Relaxed point defects in Cd2Al6Te11 (P21)

Each is one defect in a periodic cell, named by the atoms that it adds and removes. Nearby atoms may have rearranged, and its site needn't be the most stable one. Unless it was free, the lattice is the bulk crystal's, which may come from another functional.

Al in place of one Te atom (Al25Cd8Te43, charge +1), relaxed in r2SCAN+rVV10:
76
Lattice="11.3188 -7.029 -0.0331 11.3188 7.029 -0.0331 -0.8529 0 15.3998" pbc="T T T"
Te 14.718 -2.384 0.641
Te 14.735 4.644 0.635
Cd 12.167 -3.578 0.874
Cd 12.173 3.49 0.914
Te 12.309 -6.374 0.962
Te 12.311 0.678 0.952
Te 7.36 -2.833 1.77
Cd 7.295 0.004 1.841
Cd 18.603 0.004 1.774
Te 7.364 4.19 1.808
Te 15.934 0.886 2.343
Al 16.231 -3.524 2.398
Te 4.64 0.889 2.355
Al 16.236 3.494 2.392
Al -0.059 -0.009 3.246
Al 11.275 -0.009 3.226
Te 11.328 -2.632 3.438
Te 11.333 4.397 3.491
Al 8.915 -3.544 3.741
Al 8.919 3.483 3.783
Te 20.222 0.866 3.927
Te 8.93 0.863 4.033
Te 15.212 -2.646 4.724
Al 3.972 0.022 4.708
Al 15.252 0.05 4.709
Te 15.244 4.366 4.735
Te 12.825 0.94 5.239
Te 1.566 0.953 5.191
Te 8.132 -2.484 6.086
Te 8.058 4.508 6.116
Te 17.122 0.868 6.437
Al 5.742 -3.466 6.502
Te 5.762 0.863 6.52
Al 5.67 3.551 6.511
Te 12.22 -2.853 7.362
Te 12.042 4.331 7.438
Al 11.983 -0.331 7.52
Al 0.616 -0.127 7.473
Al 9.84 -3.669 7.845
Te 9.593 -6.214 7.902
Al 9.652 3.524 8.052
Al 10.221 1.106 8.734
Te 4.704 -2.64 8.812
Te 16.023 -2.625 8.805
Al 4.736 0.052 8.823
Al 16.201 0.051 8.779
Te 13.797 0.991 9.142
Te 2.358 1.021 9.245
Te 8.915 -2.468 10.078
Te 8.791 4.738 10.258
Al 6.497 -3.402 10.619
Te 6.539 0.931 10.561
Te 17.893 0.943 10.594
Al 6.451 3.622 10.686
Te 12.908 -2.616 11.31
Te 12.897 4.425 11.326
Al 12.957 0.006 11.457
Te 10.471 0.995 11.515
Al 1.567 0.013 11.589
Te 10.475 -6.083 11.849
Al 10.542 -3.46 12.022
Al 10.503 3.661 12.029
Al 5.548 0.014 12.914
Al 16.829 0.036 12.898
Te 5.813 -2.589 12.983
Te 17.083 -2.578 13.002
Cd 14.435 -3.481 13.54
Te 14.366 0.719 13.524
Cd 14.457 3.563 13.525
Te 3.112 0.707 13.567
Te 9.467 -2.852 14.269
Te 9.472 4.168 14.316
Cd 20.895 -0.04 14.368
Cd 9.481 -0.1 14.54
Te 18.339 1.133 14.677
Te 7.021 1.162 14.709

Al in place of one Te atom (Al25Cd8Te43, charge -3), relaxed in r2SCAN+rVV10:
76
Lattice="11.3188 -7.029 -0.0331 11.3188 7.029 -0.0331 -0.8529 0 15.3998" pbc="T T T"
Te 14.734 -2.412 0.633
Te 14.733 4.61 0.668
Cd 12.183 -3.574 0.925
Cd 12.146 3.497 0.944
Te 12.287 -6.374 1.023
Te 12.287 0.679 0.985
Te 7.335 -2.824 1.795
Cd 7.116 0.031 1.815
Cd 18.621 -0.021 1.778
Te 7.342 4.174 1.809
Te 15.972 0.892 2.35
Al 16.199 -3.553 2.458
Al 16.215 3.51 2.505
Te 4.563 0.893 2.564
Al 11.283 -0.005 3.253
Al 0.018 0.036 3.386
Te 11.319 -2.625 3.497
Te 11.288 4.415 3.511
Al 8.893 -3.527 3.759
Te 8.892 0.886 3.914
Te 20.225 0.881 3.933
Al 8.853 3.56 3.857
Al 15.298 -0.041 4.689
Te 15.292 -2.669 4.781
Te 3.981 -2.509 4.779
Te 1.672 0.967 5.225
Te 12.901 1.029 5.152
Al 4.549 0.409 5.295
Te 8.04 -2.534 6.111
Te 7.892 4.489 6.118
Al 6.997 0.496 6.38
Al 5.591 -3.506 6.549
Te 17.042 0.847 6.501
Al 5.649 2.739 6.542
Te 12.118 -2.614 7.412
Al 11.927 -0.06 7.409
Al 0.655 -0.005 7.464
Te 12.072 4.422 7.456
Al 9.703 3.548 7.815
Te 9.593 -6.14 7.901
Al 9.802 -3.59 7.915
Te 9.571 0.919 7.927
Al 4.994 0.404 8.058
Te 16.044 -2.66 8.756
Te 4.727 -2.542 8.807
Al 16.05 -0.032 8.81
Te 2.445 0.986 9.189
Te 13.664 1.038 9.21
Te 8.846 -2.503 10.182
Te 8.827 4.528 10.175
Al 6.394 -3.441 10.588
Te 6.397 0.905 10.56
Te 17.81 0.889 10.569
Al 6.407 3.534 10.633
Te 12.864 -2.648 11.338
Te 12.867 4.387 11.353
Al 1.601 0.01 11.477
Al 12.851 -0.022 11.528
Te 10.477 -6.136 11.849
Te 10.437 0.902 11.85
Al 10.5 -3.513 12.07
Al 10.492 3.541 12.052
Al 5.512 0.042 12.868
Al 16.836 -0.017 12.888
Te 5.781 -2.591 12.976
Te 17.102 -2.619 12.983
Cd 14.449 -3.531 13.529
Te 14.389 0.687 13.519
Cd 14.451 3.547 13.542
Te 3.05 0.658 13.568
Te 9.469 -2.854 14.336
Te 9.46 4.184 14.324
Cd 9.557 -0.046 14.417
Cd 20.92 -0.033 14.387
Te 6.998 1.088 14.726
Te 18.336 1.111 14.668

Al in place of one Te atom (Al25Cd8Te43, charge -2, atomic moments summing to 0.3 μB), relaxed in r2SCAN+rVV10:
76
Lattice="11.3188 -7.029 -0.0331 11.3188 7.029 -0.0331 -0.8529 0 15.3998" pbc="T T T"
Te 14.723 -2.392 0.641
Te 14.728 4.61 0.637
Cd 12.162 -3.55 0.936
Cd 12.152 3.486 0.917
Te 12.262 -6.354 1.007
Te 12.272 0.68 1.019
Te 7.347 -2.805 1.8
Cd 18.631 -0.019 1.78
Te 7.358 4.178 1.803
Cd 7.216 0.057 1.853
Te 4.552 0.886 2.261
Te 15.973 0.879 2.322
Al 16.217 -3.554 2.42
Al 16.232 3.488 2.427
Al -0.03 0.032 3.34
Al 11.206 0.037 3.273
Te 11.297 -2.589 3.501
Te 11.312 4.422 3.48
Al 8.88 -3.511 3.786
Al 8.888 3.541 3.829
Te 20.212 0.899 3.94
Te 8.833 0.901 4.03
Al 15.281 0.006 4.673
Te 15.213 4.372 4.701
Te 15.318 -2.646 4.767
Al 4.229 0.095 4.791
Te 1.669 0.99 5.168
Te 12.884 1.028 5.159
Te 8.037 -2.468 6.11
Te 8.136 4.701 6.092
Al 6.005 0.805 6.437
Al 5.635 -3.467 6.531
Te 17.045 0.873 6.491
Al 5.868 3.339 6.494
Te 12.124 -2.59 7.427
Al 11.917 -0.032 7.435
Al 0.722 -0.012 7.455
Te 12.175 4.433 7.454
Al 9.814 3.525 7.839
Te 9.676 -6.121 7.893
Al 9.801 -3.563 7.878
Te 9.589 0.949 7.909
Al 4.943 0.066 8.597
Te 16.078 -2.644 8.748
Al 16.072 0.011 8.812
Te 4.692 -2.676 8.873
Te 2.478 1.002 9.238
Te 13.684 1.032 9.228
Te 8.87 -2.493 10.169
Te 8.869 4.54 10.166
Al 6.466 -3.469 10.641
Te 17.855 0.871 10.575
Al 6.463 3.543 10.628
Te 6.511 0.878 10.664
Te 12.887 -2.653 11.338
Te 12.875 4.388 11.356
Al 1.589 -0.001 11.521
Al 12.87 -0.029 11.542
Te 10.476 -6.131 11.839
Te 10.458 0.898 11.845
Al 10.517 -3.508 12.068
Al 10.504 3.531 12.062
Al 16.851 -0.023 12.896
Te 5.797 -2.611 13.005
Te 17.109 -2.63 12.965
Al 5.523 0.016 12.95
Cd 14.449 -3.525 13.545
Te 14.405 0.675 13.534
Cd 14.463 3.524 13.528
Te 3.059 0.664 13.583
Te 9.472 -2.848 14.324
Te 9.457 4.185 14.319
Cd 9.592 -0.044 14.413
Cd 20.911 -0.037 14.37
Te 7.039 1.101 14.74
Te 18.342 1.114 14.672

Al in place of one Cd atom (Al49Cd15Te88, charge +1), relaxed in r2SCAN+rVV10:
152
Lattice="11.3188 -14.0579 -0.0331 -11.3188 -14.0579 0.0331 -10.4659 0 -15.3667" pbc="T T T"
Te -7.055 -23.487 -14.708
Te -18.36 -16.436 -14.668
Te -7.046 -16.442 -14.704
Te -7.05 -9.406 -14.701
Te -9.6 -27.447 -14.443
Cd -9.631 -24.585 -14.442
Cd -9.614 -17.603 -14.425
Cd -9.611 -10.579 -14.426
Cd -9.59 -3.542 -14.388
Te -9.457 -20.405 -14.335
Te -9.456 -13.375 -14.338
Te -9.481 -6.327 -14.348
Te -14.412 -16.886 -13.553
Te -3.094 -16.896 -13.583
Te -14.419 -9.858 -13.555
Te -3.09 -9.875 -13.594
Cd -14.466 -21.086 -13.538
Cd -3.135 -14.066 -13.522
Cd -14.475 -14.048 -13.537
Cd -14.461 -7.018 -13.54
Te -5.804 -20.194 -13.004
Te -17.157 -13.159 -12.991
Te -5.787 -13.157 -13.018
Te -5.806 -6.131 -13
Al -16.851 -17.576 -12.9
Al -5.547 -17.581 -12.94
Al -16.86 -10.546 -12.9
Al -5.539 -10.535 -12.937
Al -10.515 -21.07 -12.092
Al 0.769 -14.073 -12.128
Al -10.522 -14.045 -12.099
Al -10.518 -7.01 -12.088
Te -10.446 -23.707 -11.853
Te -10.45 -16.67 -11.854
Te 0.861 -16.682 -11.871
Te -10.446 -9.635 -11.859
Al -12.867 -17.593 -11.572
Al -1.567 -17.603 -11.589
Al -12.866 -10.555 -11.573
Al -1.552 -10.551 -11.597
Te -12.884 -20.219 -11.357
Te -1.568 -20.221 -11.383
Te -12.886 -13.177 -11.352
Te -1.563 -13.179 -11.36
Al -6.491 -14.004 -10.655
Te -6.538 -23.716 -10.6
Al -6.495 -21.025 -10.645
Te -6.542 -16.692 -10.605
Al -17.805 -14.006 -10.627
Te -6.54 -9.659 -10.602
Al -6.495 -6.967 -10.644
Te -6.542 -2.634 -10.601
Te -8.892 -20.057 -10.166
Te -8.891 -13.028 -10.177
Te 2.423 -13.038 -10.247
Te -8.891 -5.995 -10.167
Te -2.367 -16.537 -9.265
Te -2.366 -9.506 -9.266
Te -13.685 -16.533 -9.243
Te -13.676 -9.514 -9.233
Al -4.747 -3.464 -8.85
Al -4.746 -24.546 -8.849
Te -4.71 -20.213 -8.833
Al -4.753 -17.519 -8.848
Te -16.021 -13.185 -8.821
Te -4.726 -13.183 -8.827
Al -4.752 -10.487 -8.845
Te -4.707 -6.158 -8.836
Te 1.694 -16.686 -7.956
Te 1.692 -9.66 -7.955
Al -9.829 -21.157 -7.896
Te -9.618 -16.691 -7.918
Al -9.825 -14.134 -7.905
Al 1.486 -14.127 -7.942
Te -9.622 -9.659 -7.915
Al -9.83 -7.099 -7.897
Te -0.84 -20.203 -7.45
Al -11.952 -17.644 -7.464
Al -0.636 -17.642 -7.472
Te -0.839 -13.172 -7.45
Al -0.636 -10.612 -7.472
Al -11.947 -10.613 -7.44
Te -0.838 -6.144 -7.445
Te -12.133 -13.174 -7.335
Al 5.601 -14.011 -6.573
Te -5.766 -23.728 -6.534
Al -5.723 -21.031 -6.516
Te -5.76 -16.7 -6.526
Al -5.727 -14.005 -6.502
Te -5.761 -9.672 -6.525
Al -5.721 -6.977 -6.52
Te -5.767 -2.647 -6.535
Te -8.108 -20.045 -6.102
Te -8.128 -13.024 -6.08
Te 3.224 -13.022 -6.143
Te -8.108 -6.005 -6.094
Te -1.574 -23.586 -5.193
Te -1.573 -16.545 -5.201
Te -1.571 -9.515 -5.199
Te -1.588 -2.477 -5.226
Te -3.914 -27.228 -4.797
Te -3.929 -20.213 -4.761
Te -3.924 -13.17 -4.765
Te -3.919 -6.152 -4.776
Al -3.983 -24.535 -4.727
Al -3.968 -17.519 -4.723
Al -3.969 -10.478 -4.718
Al -3.979 -3.469 -4.735
Te -8.887 -16.708 -3.987
Te 2.432 -16.696 -4.012
Te -8.932 -9.688 -3.964
Te 2.411 -9.647 -4.016
Al 2.398 -21.11 -3.795
Al 2.447 -14.075 -3.793
Al 2.398 -7.024 -3.797
Al -8.895 -14.101 -3.75
Te -0.016 -20.181 -3.517
Te 0.032 -13.152 -3.497
Te -0.026 -6.081 -3.483
Al 0.058 -17.551 -3.277
Te -11.357 -13.192 -3.328
Al 0.056 -10.526 -3.276
Al 0.05 -3.461 -3.325
Al 0.017 -24.556 -3.241
Al 6.451 -14.087 -2.505
Te -4.664 -23.717 -2.366
Al -4.93 -21.095 -2.425
Te -4.66 -16.676 -2.369
Te 6.664 -16.697 -2.406
Al -4.912 -14.061 -2.43
Te -4.658 -9.635 -2.363
Al -4.921 -7.018 -2.435
Te -7.376 -20.409 -1.775
Te 3.948 -20.417 -1.81
Cd -7.308 -17.575 -1.792
Cd 3.989 -17.576 -1.827
Te -7.362 -13.377 -1.777
Te 4.029 -13.369 -1.811
Cd -7.309 -10.534 -1.806
Cd 3.986 -10.522 -1.836
Te -1.046 -23.886 -1.016
Te -1.002 -16.891 -1.034
Al 10.494 -14.1 -0.998
Te -1.004 -9.867 -1.032
Te -0.948 -2.668 -1.04
Cd -0.859 -21.075 -0.938
Cd -0.848 -14.093 -0.941
Cd -0.87 -7.078 -0.939
Te -3.435 -19.949 -0.663
Te 8.08 -13.039 -0.712
Te -3.414 -12.924 -0.665
Te -3.413 -5.877 -0.669

Cd in place of one Al atom (Al47Cd17Te88, charge -1), relaxed in r2SCAN+rVV10:
152
Lattice="11.3188 -14.0579 -0.0331 -11.3188 -14.0579 0.0331 -10.4659 0 -15.3667" pbc="T T T"
Te -7.043 -23.461 -14.705
Te -18.358 -16.453 -14.662
Te -7.041 -16.447 -14.71
Te -7.038 -9.42 -14.711
Cd -9.603 -24.64 -14.427
Cd -9.606 -17.605 -14.428
Cd -9.604 -10.583 -14.432
Cd -9.609 -3.547 -14.424
Te -9.478 -27.44 -14.336
Te -9.464 -20.407 -14.335
Te -9.443 -13.382 -14.35
Te -9.464 -6.348 -14.334
Te -3.091 -16.895 -13.581
Te -3.089 -9.863 -13.579
Cd -14.464 -21.083 -13.533
Te -14.408 -16.889 -13.546
Cd -3.138 -14.057 -13.549
Cd -14.487 -14.047 -13.519
Te -14.405 -9.866 -13.543
Cd -14.459 -7.028 -13.537
Te -5.798 -20.185 -13.002
Te -17.159 -13.16 -13.036
Te -5.802 -13.165 -12.996
Te -5.802 -6.129 -12.997
Al -16.853 -17.569 -12.881
Al -5.537 -17.572 -12.942
Al -16.858 -10.554 -12.912
Al -5.537 -10.551 -12.942
Al -10.514 -21.075 -12.09
Al -10.503 -14.04 -12.108
Al 0.821 -14.04 -12.104
Al -10.512 -7.015 -12.088
Te -10.448 -23.701 -11.856
Te -10.449 -16.667 -11.86
Te 0.872 -16.671 -11.886
Te -10.44 -9.641 -11.864
Al -12.868 -17.585 -11.557
Al -1.544 -17.59 -11.601
Al -12.859 -10.559 -11.554
Al -1.546 -10.567 -11.595
Te -12.878 -20.211 -11.357
Te -1.56 -20.212 -11.39
Te -12.859 -13.185 -11.369
Te -1.554 -13.187 -11.381
Al -6.492 -21.031 -10.652
Te -6.536 -23.707 -10.612
Te -6.538 -16.69 -10.604
Al -17.775 -13.958 -10.63
Al -6.497 -13.999 -10.644
Te -6.548 -9.677 -10.608
Al -6.494 -6.987 -10.648
Te -6.512 -2.612 -10.593
Te -8.889 -20.06 -10.166
Te -8.892 -13.033 -10.166
Te 2.438 -13.043 -10.188
Te -8.887 -6.006 -10.162
Te -2.367 -16.544 -9.269
Te -2.368 -9.507 -9.271
Te -13.695 -16.552 -9.23
Te -13.67 -9.485 -9.238
Te -15.931 -13.142 -8.954
Al -4.731 -24.574 -8.883
Al -4.751 -10.492 -8.852
Te -4.695 -6.21 -8.856
Te -4.714 -20.217 -8.835
Al -4.75 -17.525 -8.849
Te -4.709 -13.189 -8.841
Al -4.754 -3.51 -8.824
Te 1.684 -16.664 -7.952
Te 1.683 -9.656 -7.951
Al -9.833 -21.158 -7.893
Te -9.632 -16.684 -7.914
Al -9.837 -14.126 -7.894
Al 1.471 -14.095 -7.878
Te -9.621 -9.668 -7.922
Al -9.83 -7.11 -7.893
Te -0.836 -20.194 -7.456
Al -0.627 -17.635 -7.473
Te -0.897 -13.171 -7.485
Al -0.646 -10.622 -7.474
Te -0.839 -6.142 -7.453
Al -11.964 -17.637 -7.44
Te -12.163 -13.17 -7.42
Al -11.959 -10.605 -7.441
Cd 5.604 -14.03 -6.56
Te -5.718 -23.756 -6.537
Al -5.71 -21.074 -6.518
Te -5.762 -16.702 -6.532
Al -5.715 -14.007 -6.52
Te -5.765 -9.683 -6.533
Al -5.713 -6.981 -6.522
Te -5.787 -2.819 -6.533
Te -8.09 -20.071 -6.1
Te -8.099 -13.032 -6.101
Te 3.092 -12.929 -6.122
Te -8.11 -6.016 -6.1
Te -1.558 -23.552 -5.201
Te -1.577 -16.545 -5.201
Te -1.575 -9.52 -5.201
Te -1.592 -2.502 -5.203
Te -3.932 -20.205 -4.764
Te -3.927 -13.178 -4.765
Te -3.912 -6.195 -4.757
Te -3.78 -27.194 -4.686
Al -3.94 -24.571 -4.695
Al -3.971 -17.518 -4.727
Al -3.974 -10.486 -4.723
Al -3.995 -3.5 -4.75
Te -8.906 -16.699 -3.976
Te 2.415 -16.68 -4.022
Te -8.893 -9.675 -3.974
Te 2.412 -9.659 -4.008
Al 2.382 -14.042 -3.85
Al 2.403 -21.112 -3.799
Al -8.908 -14.077 -3.764
Al 2.402 -7.045 -3.795
Te -0.01 -20.177 -3.509
Te -11.318 -13.157 -3.478
Te -0.047 -13.153 -3.489
Te -0.014 -6.123 -3.511
Al 0.053 -24.587 -3.287
Al 0.064 -17.549 -3.278
Al 0.049 -10.534 -3.274
Al 0.039 -3.497 -3.285
Al 6.425 -14.026 -2.498
Te -4.663 -23.689 -2.359
Al -4.929 -21.087 -2.425
Te -4.663 -16.675 -2.375
Te 6.668 -16.66 -2.43
Al -4.922 -14.059 -2.426
Te -4.665 -9.66 -2.363
Al -4.932 -7.044 -2.432
Cd 4.019 -17.542 -1.858
Te 3.956 -13.384 -1.857
Te -7.374 -20.399 -1.779
Te 3.946 -20.392 -1.823
Cd -7.323 -17.564 -1.797
Te -7.367 -13.385 -1.78
Cd 4.006 -10.556 -1.844
Cd -7.323 -10.545 -1.793
Te -0.996 -23.927 -1.035
Te -1 -16.895 -1.032
Cd 10.448 -14.086 -0.978
Te -1.002 -9.859 -1.028
Te -0.997 -2.832 -1.032
Cd -0.853 -21.127 -0.945
Cd -0.857 -14.094 -0.933
Cd -0.856 -7.062 -0.941
Te -3.417 -19.956 -0.663
Te -3.422 -12.935 -0.654
Te 7.89 -12.937 -0.658
Te -3.426 -5.905 -0.669
